Relaxed crystal structures

Cs2ZnCl4 (Pnma), relaxed in r2SCAN+rVV10:
{"group": "Pnma", "cell": {"a": 9.735, "b": 7.268, "c": 12.684}, "sites": [["Cs", "4c", 0.0258, 0.25, 0.1695], ["Cs", "4c", 0.3589, 0.25, 0.8977], ["Zn", "4c", 0.2609, 0.25, 0.5794], ["Cl", "4c", 0.1894, 0.25, 0.4099], ["Cl", "4c", 0.4911, 0.25, 0.6047], ["Cl", "8d", 0.1695, -0.0031, 0.6541]]}

Cs2MoO4 (Pnma), relaxed in r2SCAN+rVV10:
{"group": "Pnma", "cell": {"a": 8.461, "b": 6.428, "c": 11.479}, "sites": [["Cs", "4c", 0.0147, 0.25, 0.2039], ["Cs", "4c", 0.3318, 0.25, 0.911], ["Mo", "4c", 0.2715, 0.25, 0.5779], ["O", "4c", 0.2083, 0.25, 0.4306], ["O", "4c", 0.48, 0.25, 0.5857], ["O", "8d", 0.1958, 0.0246, 0.6466]]}

Cs2TiO2F2 (Fmm2), relaxed in r2SCAN+rVV10:
{"group": "Fmm2", "cell": {"a": 14.801, "b": 5.793, "c": 5.862}, "sites": [["Cs", "8d", 0.3491, 0, 0.02], ["Ti", "4a", 0, 0, 0.0556], ["O", "8c", 0, 0.2373, 0.2471], ["F", "8d", 0.1326, 0, 0.0079]]}

Cs2NbO3F (Cm), relaxed in r2SCAN+rVV10:
{"group": "Cm", "cell": {"a": 5.759, "b": 5.749, "c": 8.201, "beta": 110.23}, "sites": [["Cs", "2a", 0.657, 0, 0.297], ["Cs", "2a", 0.3378, 0, 0.666], ["Nb", "2a", 0.0189, 0, -0.0096], ["O", "4b", 0.2263, 0.2485, -0.0353], ["O", "2a", 0.1143, 0, 0.2254], ["F", "2a", 0.8513, 0, 0.704]]}

Cs2TaO3F (I4mm), relaxed in r2SCAN+rVV10:
{"group": "I4mm", "cell": {"a": 4.021, "c": 15.57}, "sites": [["Cs", "2a", 0, 0, 0], ["Cs", "2a", 0, 0, 0.3177], ["Ta", "2a", 0, 0, 0.6553], ["O", "2a", 0, 0, 0.5384], ["O", "4b", 0, 0.5, 0.1685], ["F", "2a", 0, 0, 0.7965]]}

Cs2NbO3F (Amm2), relaxed in r2SCAN+rVV10:
{"group": "Amm2", "cell": {"a": 15.355, "b": 5.773, "c": 5.782}, "sites": [["Cs", "2a", 0, 0, 0.5143], ["Cs", "4c", 0.3055, 0, 0.52], ["Cs", "2b", 0.5, 0, 0.02], ["Nb", "4c", 0.1568, 0, 0.0337], ["O", "8f", 0.1461, 0.2471, 0.2514], ["O", "4c", 0.2741, 0, 0.0127], ["F", "2a", 0, 0, 0.0105], ["F", "2b", 0.5, 0, 0.5203]]}

Cs2NbO3Cl (P4mm), relaxed in r2SCAN+rVV10:
{"group": "P4mm", "cell": {"a": 3.856, "c": 10.336}, "sites": [["Cs", "1a", 0, 0, 0], ["Cs", "1a", 0, 0, 0.4095], ["Nb", "1b", 0.5, 0.5, 0.6909], ["O", "1b", 0.5, 0.5, 0.8619], ["O", "2c", 0.5, 0, 0.6414], ["Cl", "1b", 0.5, 0.5, 0.2153]]}

Cs2TiO2F2 (Cm), relaxed in r2SCAN+rVV10:
{"group": "Cm", "cell": {"a": 15.507, "b": 4.169, "c": 4.019, "beta": 104.57}, "sites": [["Cs", "2a", 0.161, 0.5, 0.671], ["Cs", "2a", 0.8468, 0.5, 0.3508], ["Ti", "2a", 0.0104, 0, 0.0508], ["O", "2a", -0.003, 0, 0.48], ["O", "2a", 0.1252, 0, 0.1265], ["F", "2a", 0.9981, 0.5, 0.9972], ["F", "2a", 0.8693, 0, 0.8628]]}

Cs2TaO3F (P1), relaxed in r2SCAN+rVV10:
{"group": "P1", "cell": {"a": 4.154, "b": 7.988, "c": 8.233, "alpha": 104.03, "beta": 104.37, "gamma": 90.01}, "sites": [["Cs", "1a", 0.674, 0.335, 0.329], ["Cs", "1a", 0.6712, 0.8277, 0.3232], ["Cs", "1a", 0.3452, 0.167, 0.6779], ["Cs", "1a", 0.3454, 0.6717, 0.6778], ["Ta", "1a", 0.0404, 0.004, 0.0178], ["Ta", "1a", -0.0057, 0.4976, -0.0059], ["O", "1a", 0.4854, -0.0016, 0.9949], ["O", "1a", 0.1303, 0.063, 0.2536], ["O", "1a", -0.0138, 0.2478, -0.0084], ["O", "1a", -0.0137, 0.7479, -0.0082], ["O", "1a", 0.1299, 0.5605, 0.2395], ["O", "1a", 0.8849, 0.4373, 0.7479], ["F", "1a", 0.8676, 0.9341, 0.7365], ["F", "1a", 0.4971, 0.4983, -0.0057]]}

Cs2TaO3F (Cmmm), relaxed in r2SCAN+rVV10:
{"group": "Cmmm", "cell": {"a": 15.405, "b": 5.718, "c": 5.718}, "sites": [["Ta", "2a", 0, 0, 0], ["Ta", "2c", 0.5, 0, 0.5], ["O", "8n", 0, 0.257, 0.2578], ["O", "4g", 0.1241, 0, 0], ["F", "4h", 0.3683, 0, 0.5], ["Cs", "4g", 0.3392, 0, 0], ["Cs", "4h", 0.1569, 0, 0.5]]}

Cs2NbO3F (Cmc21), relaxed in r2SCAN+rVV10:
{"group": "Cmc2_1", "cell": {"a": 5.764, "b": 15.317, "c": 5.774}, "sites": [["Nb", "4a", 0, 0.2608, 0.283], ["O", "8b", 0.248, 0.2498, 0.5022], ["O", "4a", 0, 0.3789, 0.2608], ["F", "4a", 0, 0.1175, 0.2552], ["Cs", "4a", 0, 0.4081, 0.7676], ["Cs", "4a", 0, 0.093, 0.7623]]}

Cs2VO3F (Cm), relaxed in r2SCAN+rVV10:
{"group": "Cm", "cell": {"a": 6.927, "b": 6.585, "c": 7.199, "beta": 116.62}, "sites": [["Cs", "2a", 0.684, 0, 0.318], ["Cs", "2a", 0.3845, 0, 0.7304], ["V", "2a", 0.0845, 0, 0.0375], ["O", "4b", 0.2184, 0.2027, 0.0176], ["O", "2a", 0.0933, 0, 0.2747], ["F", "2a", 0.8338, 0, 0.7849]]}

CsLaTiO4 (P4/nmm), relaxed in r2SCAN:
{"group": "P4/nmm", "origin": 2, "cell": {"a": 3.976, "c": 14.629}, "sites": [["Cs", "2c", 0.25, 0.25, 0.3994], ["La", "2c", 0.25, 0.25, 0.0886], ["Ti", "2c", 0.25, 0.25, 0.7595], ["O", "2a", 0.75, 0.25, 0], ["O", "2c", 0.25, 0.25, 0.6422], ["O", "4f", 0.75, 0.25, 0.2109]]}

Cs2ZrO2F2 (I4/mmm), relaxed in r2SCAN+rVV10:
{"group": "I4/mmm", "cell": {"a": 4.191, "c": 15.12}, "sites": [["Cs", "4e", 0, 0, 0.349], ["Zr", "2a", 0, 0, 0], ["O", "4c", 0, 0.5, 0], ["F", "4e", 0, 0, 0.1404]]}
